Relaxed structures from a DFT study of Ru at the Σ13 (431)[-111] symmetric tilt grain boundary in bcc Mo

They can include metastable forms and reference structures, such as a clean host or a free molecule. Learned potentials proposed many of the starting structures, and made any amorphous part.

A bicrystal and its third vector (Mo159Ru), relaxed in r2SCAN:
160
Lattice="10.9146 0 0.0025 -4.5478 9.2756 -0.0023 0.0058 -0.0035 25.1853" pbc="T T T"
Mo 1.441 1.667 0.618
Mo 4.17 1.67 0.618
Mo 6.898 1.669 0.618
Mo 9.626 1.668 0.618
Mo -2.057 4.207 0.895
Mo 0.671 4.205 0.892
Mo 3.398 4.207 0.894
Mo 6.127 4.207 0.896
Mo -2.87 6.835 1.714
Mo -0.141 6.835 1.713
Mo 2.587 6.835 1.716
Mo 5.315 6.835 1.716
Mo -3.894 9.242 2.323
Mo -1.164 9.241 2.321
Mo 1.564 9.242 2.325
Mo 4.293 9.242 2.325
Mo -0.269 2.518 2.941
Mo 2.459 2.519 2.944
Mo 5.187 2.519 2.945
Mo 7.915 2.519 2.944
Mo -1.123 4.973 3.452
Mo 1.606 4.975 3.455
Mo 4.333 4.975 3.457
Mo 7.062 4.975 3.455
Mo -2.054 7.478 4.157
Mo 0.674 7.478 4.158
Mo 3.402 7.48 4.159
Mo 6.132 7.478 4.158
Mo 1.581 0.706 4.771
Mo 4.306 0.707 4.773
Mo 7.033 0.707 4.774
Mo 9.765 0.708 4.772
Mo 0.659 3.21 5.378
Mo 3.384 3.209 5.381
Mo 6.113 3.209 5.379
Mo 8.842 3.21 5.376
Mo -0.219 5.695 5.964
Mo 2.508 5.697 5.968
Mo 5.237 5.697 5.967
Mo 7.968 5.697 5.966
Mo -3.884 8.208 6.634
Mo -1.158 8.21 6.635
Mo 1.568 8.211 6.637
Mo 4.299 8.208 6.636
Mo -0.216 1.42 7.213
Mo 2.509 1.423 7.234
Mo 5.233 1.425 7.235
Mo 7.968 1.422 7.225
Mo -1.136 3.921 7.829
Mo 1.594 3.926 7.844
Mo 4.317 3.926 7.837
Mo 7.047 3.925 7.831
Mo -2.046 6.423 8.442
Mo 0.679 6.424 8.442
Mo 3.407 6.432 8.439
Mo 6.136 6.426 8.441
Mo -2.983 8.935 9.148
Mo 2.473 8.932 9.145
Mo 5.205 8.931 9.141
Mo -0.257 8.933 9.153
Mo 0.7 2.105 9.669
Mo 3.423 2.115 9.682
Mo 6.167 2.113 9.658
Mo 8.9 2.11 9.653
Mo -0.198 4.651 10.286
Mo 2.512 4.668 10.289
Mo 5.23 4.667 10.283
Mo 7.978 4.659 10.274
Mo -1.228 7.059 10.874
Mo 1.503 7.061 10.88
Mo 4.232 7.082 10.879
Mo 6.955 7.072 10.878
Mo 2.504 0.419 11.728
Mo 5.218 0.422 11.71
Mo 7.958 0.423 11.698
Mo 10.701 0.434 11.708
Mo -1.021 2.954 11.968
Ru 1.742 2.955 11.965
Mo 4.48 2.959 11.981
Mo 7.188 2.953 11.978
Mo -3.253 7.598 13.202
Mo -0.535 7.584 13.203
Mo 2.193 7.598 13.207
Mo 4.929 7.605 13.207
Mo 2.992 5.082 13.412
Mo 0.253 5.034 13.46
Mo 5.701 5.068 13.481
Mo 8.426 5.056 13.48
Mo 1.053 2.431 14.279
Mo 3.764 2.427 14.296
Mo 6.497 2.43 14.304
Mo 9.247 2.43 14.305
Mo 2.066 0.031 14.909
Mo 4.798 0.021 14.908
Mo 7.529 0.026 14.911
Mo 10.263 0.027 14.914
Mo -1.547 6.739 15.522
Mo 1.185 6.732 15.517
Mo 3.905 6.748 15.531
Mo 6.632 6.746 15.53
Mo -0.696 4.284 16.033
Mo 2.028 4.279 16.024
Mo 4.751 4.29 16.027
Mo 7.487 4.287 16.039
Mo 2.957 1.786 16.739
Mo 5.685 1.786 16.741
Mo 8.416 1.784 16.744
Mo 0.23 1.78 16.753
Mo -0.671 8.554 17.349
Mo -3.399 8.554 17.354
Mo 2.055 8.557 17.355
Mo 4.785 8.556 17.357
Mo -2.478 6.053 17.957
Mo 0.252 6.051 17.954
Mo 2.977 6.051 17.957
Mo 5.707 6.053 17.96
Mo -1.604 3.567 18.548
Mo 1.127 3.565 18.547
Mo 3.854 3.565 18.546
Mo 6.581 3.566 18.546
Mo 2.065 1.052 19.222
Mo 4.792 1.052 19.22
Mo 7.521 1.052 19.219
Mo 10.251 1.054 19.216
Mo -1.605 7.839 19.805
Mo 1.122 7.84 19.807
Mo 3.851 7.841 19.809
Mo 6.579 7.84 19.809
Mo -0.683 5.337 20.41
Mo 2.044 5.337 20.413
Mo 4.772 5.338 20.413
Mo 7.501 5.338 20.414
Mo 0.229 2.833 21.025
Mo 2.958 2.835 21.025
Mo 5.687 2.834 21.025
Mo 8.416 2.834 21.025
Mo 1.162 0.33 21.73
Mo 3.891 0.33 21.732
Mo 6.618 0.33 21.731
Mo 9.347 0.33 21.732
Mo -2.533 7.149 22.239
Mo 0.195 7.149 22.24
Mo 5.653 7.15 22.243
Mo 2.924 7.15 22.243
Mo -1.61 4.597 22.859
Mo 1.12 4.597 22.861
Mo 3.848 4.597 22.86
Mo 6.576 4.596 22.861
Mo -0.584 2.19 23.467
Mo 2.144 2.191 23.47
Mo 4.871 2.191 23.47
Mo 7.6 2.19 23.47
Mo -4.321 8.836 24.29
Mo -1.593 8.836 24.29
Mo 1.137 8.837 24.294
Mo 3.864 8.838 24.292
Mo -0.821 6.3 24.565
Mo 1.907 6.3 24.568
Mo 4.636 6.299 24.568
Mo 7.365 6.299 24.568
